Relaxed crystal structures

BaCa2Ge3O9 (P-1), relaxed in r2SCAN:
{"group": "P-1", "cell": {"a": 6.94, "b": 9.84, "c": 6.886, "alpha": 69.33, "beta": 101.82, "gamma": 95.98}, "sites": [["Ca", "2i", 0.2898, 0.5181, 0.7706], ["Ca", "2i", 0.444, 0.8264, 0.9561], ["Ba", "2i", 0.048, 0.8523, 0.3201], ["Ge", "2i", 0.0855, 0.2277, 0.1485], ["Ge", "2i", 0.2362, 0.4866, 0.2975], ["Ge", "2i", 0.4437, 0.1855, 0.517], ["O", "2i", 0.2356, 0.2726, 0.9615], ["O", "2i", 0.8852, 0.1223, 0.0855], ["O", "2i", 0.026, 0.379, 0.2132], ["O", "2i", 0.3772, 0.5593, 0.102], ["O", "2i", 0.154, 0.5993, 0.4002], ["O", "2i", 0.3644, 0.3512, 0.5276], ["O", "2i", 0.615, 0.2282, 0.3517], ["O", "2i", 0.5251, 0.0748, 0.7722], ["O", "2i", 0.2132, 0.1139, 0.4043]]}

Ca2PbGe2SiO9 (P-1), relaxed in r2SCAN:
{"group": "P-1", "cell": {"a": 6.883, "b": 9.654, "c": 6.824, "alpha": 69.46, "beta": 101.49, "gamma": 96.55}, "sites": [["Ca", "2i", 0.2845, 0.5135, 0.7655], ["Ca", "2i", 0.4528, 0.8251, 0.9473], ["Pb", "2i", 0.0969, 0.8432, 0.2844], ["Ge", "2i", 0.0827, 0.2261, 0.1569], ["Si", "2i", 0.2354, 0.4871, 0.2929], ["Ge", "2i", 0.4349, 0.1929, 0.5157], ["O", "2i", 0.2307, 0.2684, 0.9633], ["O", "2i", 0.8727, 0.1315, 0.0745], ["O", "2i", 0.0384, 0.387, 0.2145], ["O", "2i", 0.3704, 0.5558, 0.1112], ["O", "2i", 0.1538, 0.5988, 0.3805], ["O", "2i", 0.357, 0.3658, 0.511], ["O", "2i", 0.6156, 0.2341, 0.3564], ["O", "2i", 0.5365, 0.0864, 0.7708], ["O", "2i", 0.2133, 0.111, 0.4062]]}

Ca2PbGe3O9 (P-1), no spin, relaxed in r2SCAN:
{"group": "P-1", "cell": {"a": 6.946, "b": 9.763, "c": 6.889, "alpha": 69.28, "beta": 102.18, "gamma": 96.58}, "sites": [["Ca", "2i", 0.2839, 0.5149, 0.7692], ["Ca", "2i", 0.4568, 0.8269, 0.9456], ["Pb", "2i", 0.1035, 0.8485, 0.2818], ["Ge", "2i", 0.0794, 0.2256, 0.157], ["Ge", "2i", 0.2363, 0.4913, 0.2911], ["Ge", "2i", 0.4336, 0.1916, 0.5174], ["O", "2i", 0.2296, 0.2701, 0.9698], ["O", "2i", 0.8699, 0.1335, 0.0715], ["O", "2i", 0.025, 0.3838, 0.2095], ["O", "2i", 0.3805, 0.5631, 0.0993], ["O", "2i", 0.1473, 0.605, 0.3912], ["O", "2i", 0.3648, 0.3609, 0.5269], ["O", "2i", 0.6092, 0.2324, 0.3569], ["O", "2i", 0.5377, 0.0845, 0.7713], ["O", "2i", 0.21, 0.1134, 0.4082]]}

Ca2LaBiGe2O9 (P21/c), relaxed in r2SCAN:
{"group": "P2_1/c", "cell": {"a": 7.722, "b": 10.855, "c": 11.488, "beta": 109.11}, "sites": [["Ca", "4e", 0.525, 0.1017, 0.787], ["Ca", "4e", 0.0226, 0.0922, 0.8006], ["La", "4e", 0.3315, 0.1213, 0.421], ["Bi", "4e", 0.8341, 0.1156, 0.4214], ["Ge", "4e", 0.2171, 0.185, 0.1268], ["Ge", "4e", 0.6572, 0.1794, 0.1152], ["O", "4e", 0.7813, 0.2251, 0.7354], ["O", "4e", 0.2305, 0.2219, 0.7547], ["O", "4e", 0.2178, 0.0345, 0.1787], ["O", "4e", 0.0742, 0.2275, 0.9805], ["O", "4e", 0.431, 0.2296, 0.1096], ["O", "4e", 0.6396, 0.2284, 0.9653], ["O", "4e", 0.6957, 0.0249, 0.1531], ["O", "4e", 0.0752, 0.9882, 0.4009], ["O", "4e", 0.5728, 0.0037, 0.3969]]}

Ca2BiScGe2O9 (P21/c), relaxed in r2SCAN:
{"group": "P2_1/c", "cell": {"a": 7.478, "b": 10.499, "c": 11.297, "beta": 108.37}, "sites": [["Ca", "4e", 0.5204, 0.1126, 0.8003], ["Ca", "4e", 0.0242, 0.1024, 0.8054], ["Bi", "4e", 0.3145, 0.1121, 0.4402], ["Sc", "4e", 0.849, 0.1192, 0.4319], ["Ge", "4e", 0.2291, 0.1765, 0.1295], ["Ge", "4e", 0.6773, 0.1633, 0.1197], ["O", "4e", 0.8095, 0.2729, 0.7646], ["O", "4e", 0.2326, 0.2361, 0.7609], ["O", "4e", 0.2111, 0.0165, 0.1555], ["O", "4e", 0.0953, 0.2489, 0.9878], ["O", "4e", 0.4522, 0.2274, 0.1175], ["O", "4e", 0.6969, 0.237, 0.9856], ["O", "4e", 0.6856, -0.0004, 0.1203], ["O", "4e", 0.0619, 0.9921, 0.3977], ["O", "4e", 0.6143, 0.0048, 0.3874]]}

Ca7Pb6La2Ge6Si3O34 (P-6), relaxed in r2SCAN:
{"group": "P-6", "cell": {"a": 10.01, "c": 10.274}, "sites": [["Pb", "6l", 0.2632, 0.266, 0.1857], ["Ca", "3k", 0.2356, 0.0245, 0.5], ["Ca", "2h", "1/3", "2/3", 0.3453], ["Ca", "1c", "1/3", "2/3", 0], ["La", "2i", "2/3", "1/3", 0.3305], ["Ca", "1e", "2/3", "1/3", 0], ["Ge", "6l", 0.0293, 0.4035, 0.157], ["Si", "3k", 0.4182, 0.3938, 0.5], ["O", "6l", 0.0779, 0.3077, 0.2741], ["O", "6l", 0.1405, 0.6063, 0.1721], ["O", "6l", 0.8356, 0.3437, 0.1554], ["O", "3j", 0.093, 0.3712, 0], ["O", "3k", 0.3451, 0.5031, 0.5], ["O", "3k", 0.607, 0.4808, 0.5], ["O", "6l", 0.3672, 0.2745, 0.375], ["O", "1b", 0, 0, 0.5]]}

Ca7Pb6La2Ge6Si3O34 (Pm), relaxed in r2SCAN:
{"group": "Pm", "cell": {"a": 9.934, "b": 10.254, "c": 9.954, "beta": 120.16}, "sites": [["Pb", "2c", 0.263, 0.1772, 0.266], ["Pb", "2c", 0.7234, 0.1822, 1.0017], ["Pb", "2c", -0.0229, 0.1797, 0.7198], ["La", "1b", 0.2181, 0.5, -0.0058], ["La", "1b", 0.987, 0.5, 0.2253], ["Ca", "1b", 0.7568, 0.5, 0.7478], ["Ca", "2c", 0.3225, 0.3435, 0.6675], ["Ca", "1a", 0.3218, 0, 0.6653], ["Ca", "2c", 0.6565, 0.334, 0.3353], ["Ca", "1a", 0.6527, 0, 0.3317], ["Ge", "2c", 0.0128, 0.1562, 0.3973], ["Ge", "2c", 0.5884, 0.1583, 0.6261], ["Ge", "2c", 0.3619, 0.1561, 0.973], ["Si", "1b", 0.3915, 0.5, 0.3811], ["Si", "1b", 0.6015, 0.5, 0.0269], ["Si", "1b", 0.9617, 0.5, 0.5879], ["O", "2c", 0.0646, 0.2679, 0.2977], ["O", "2c", 0.6818, 0.2745, 0.7737], ["O", "2c", 0.2103, 0.2696, 0.9149], ["O", "2c", 0.1277, 0.1747, 0.6012], ["O", "2c", 0.3833, 0.1743, 0.5344], ["O", "2c", 0.4535, 0.1728, 0.8609], ["O", "2c", 0.819, 0.1594, 0.3396], ["O", "2c", 0.6478, 0.1599, 0.4917], ["O", "2c", 0.4906, 0.161, 0.1687], ["O", "1a", 0.0797, 0, 0.3673], ["O", "1a", 0.6184, 0, 0.7213], ["O", "1a", 0.2644, 0, 0.9062], ["O", "1b", 0.3071, 0.5, 0.4845], ["O", "1b", 0.486, 0.5, 0.8421], ["O", "1b", 0.1495, 0.5, 0.6752], ["O", "1b", 0.5795, 0.5, 0.4734], ["O", "1b", 0.5134, 0.5, 0.1277], ["O", "1b", 0.8696, 0.5, 0.3995], ["O", "2c", 0.3269, 0.3783, 0.2552], ["O", "2c", 0.7255, 0.3773, 0.0894], ["O", "2c", 0.8953, 0.3769, 0.6437], ["O", "1b", -0.0108, 0.5, -0.003]]}
